Relaxed structures from a DFT study of C on Al's site in AlN (P63mc)

They can include metastable forms, forms that only their symmetry keeps from distorting, and reference structures, such as a clean host or a free molecule. Many lattices were held, and may come from another functional. Learned potentials proposed many of the starting structures, and made any amorphous part.

A supercell with the defect (79 Al, 1 C and 80 N atoms, charge +2, net moment 1 μB), relaxed in HSE06:
160
Lattice="-12.4285 0 0 6.2142 -5.3817 9.9579 -1.5536 13.4542 0" pbc="T T T"
Al -6.205 1.799 0.001
Al -3.118 1.796 0.001
Al -12.487 1.852 0.003
Al -9.261 1.854 0.004
Al -7.753 4.507 0.001
Al -4.662 4.488 0.006
Al -1.572 4.496 0.005
Al -12.432 7.132 0.01
Al -9.319 7.172 0
Al -6.211 7.185 0.007
Al -3.11 7.172 0.005
Al -10.904 9.775 0.038
Al -1.527 9.774 0.037
Al -7.772 9.869 0.011
Al -4.655 9.869 0.011
Al -9.357 12.601 0.038
Al -3.071 12.601 0.039
C -12.429 12.024 0.19
N -12.429 12.399 1.547
N -7.777 -0.898 1.902
N -4.661 -0.899 1.89
N -1.545 -0.898 1.903
N -9.315 1.78 1.884
N -6.216 1.791 1.9
N -3.106 1.79 1.899
N -0.006 1.778 1.883
N -10.873 4.473 1.901
N -7.766 4.479 1.903
N -4.662 4.48 1.906
N -1.556 4.476 1.907
N -9.32 7.164 1.901
N -6.214 7.174 1.91
N -3.107 7.165 1.904
N -0.001 7.153 1.911
N -10.876 9.831 1.907
N -1.554 9.831 1.906
N -7.773 9.862 1.907
N -4.654 9.862 1.907
Al -10.874 0.92 2.408
Al -7.757 0.9 2.5
Al -4.661 0.897 2.49
Al -1.564 0.902 2.501
Al -9.318 3.592 2.497
Al -6.212 3.587 2.499
Al -3.112 3.586 2.5
Al 0 3.592 2.494
Al -10.869 6.267 2.504
Al -7.766 6.272 2.495
Al -4.662 6.271 2.496
Al -1.559 6.267 2.509
Al -9.308 8.942 2.505
Al -3.12 8.943 2.507
Al -0.001 8.931 2.519
Al -6.214 8.969 2.49
Al -10.83 11.611 2.462
Al -1.599 11.611 2.463
Al -7.759 11.657 2.486
Al -4.67 11.658 2.486
N -9.341 -1.796 4.34
N 0.019 -1.794 4.341
N 1.554 0.855 4.302
N -6.22 -1.785 4.377
N -3.101 -1.785 4.378
N -7.769 0.896 4.385
N -4.661 0.899 4.387
N -1.554 0.899 4.386
N -9.32 3.582 4.396
N -6.215 3.589 4.407
N -3.112 3.59 4.404
N 0.004 3.581 4.389
N -7.767 6.276 4.402
N -4.663 6.279 4.403
N -1.559 6.277 4.416
N 1.561 6.277 4.412
N -9.325 8.96 4.401
N -6.214 8.981 4.39
N -3.103 8.96 4.403
N -0.001 8.957 4.404
Al -7.774 -0.896 4.965
Al -4.661 -0.893 4.973
Al -1.548 -0.893 4.966
Al 1.554 -0.906 4.979
Al -9.326 1.782 4.96
Al -6.213 1.79 4.98
Al -3.11 1.794 4.984
Al 0.006 1.783 4.96
Al -7.767 4.484 4.99
Al -4.664 4.487 4.992
Al -1.553 4.476 4.989
Al 1.554 4.48 4.987
Al -9.312 7.167 5.003
Al -6.215 7.186 4.953
Al -3.117 7.166 5.005
Al 0 7.162 5.001
Al -7.775 9.878 4.961
Al -4.653 9.878 4.962
Al -1.55 9.861 4.978
Al 1.55 9.86 4.977
N -6.229 -3.566 6.855
N -3.092 -3.566 6.856
N 0 -3.586 6.876
N 3.107 -3.588 6.875
N -7.781 -0.896 6.862
N -4.66 -0.893 6.872
N -1.541 -0.89 6.863
N 1.555 -0.896 6.867
N -6.218 1.789 6.879
N -3.108 1.801 6.885
N 0.013 1.794 6.861
N 3.1 1.796 6.864
N -7.757 4.504 6.917
N -4.674 4.506 6.919
N -1.554 4.484 6.891
N 1.558 4.487 6.888
N -9.281 7.164 6.939
N -6.215 7.218 6.863
N -3.147 7.163 6.94
N 0.001 7.167 6.907
Al -6.214 9.017 7.381
Al -6.221 -1.776 7.452
Al -3.099 -1.775 7.451
Al 0.001 -1.789 7.469
Al 3.105 -1.793 7.469
Al -7.777 0.894 7.458
Al -4.659 0.897 7.466
Al -1.546 0.905 7.458
Al 1.554 0.898 7.471
Al -6.216 3.567 7.471
Al -3.108 3.593 7.467
Al 0.004 3.587 7.467
Al 3.106 3.589 7.461
Al -7.698 6.296 7.462
Al -4.731 6.297 7.464
Al -1.566 6.273 7.482
Al 1.567 6.275 7.483
Al -3.112 8.982 7.461
Al 0 8.971 7.468
Al 3.112 8.982 7.461
N -4.66 -4.193 9.266
N -1.562 -4.483 9.365
N 1.553 -4.488 9.367
N 4.669 -4.484 9.365
N -6.225 -1.761 9.359
N -3.093 -1.761 9.357
N 0.001 -1.791 9.367
N 3.103 -1.796 9.368
N -4.656 0.899 9.369
N -1.547 0.916 9.363
N 1.554 0.905 9.37
N 4.649 0.899 9.363
N -6.215 3.548 9.375
N -3.124 3.614 9.373
N 0.002 3.604 9.374
N 3.123 3.61 9.369
N -1.61 6.287 9.388
N 1.612 6.287 9.388
N -7.441 6.35 9.512
N -4.99 6.351 9.512
Al -4.657 -0.89 9.956
Al 0 7.177 9.954
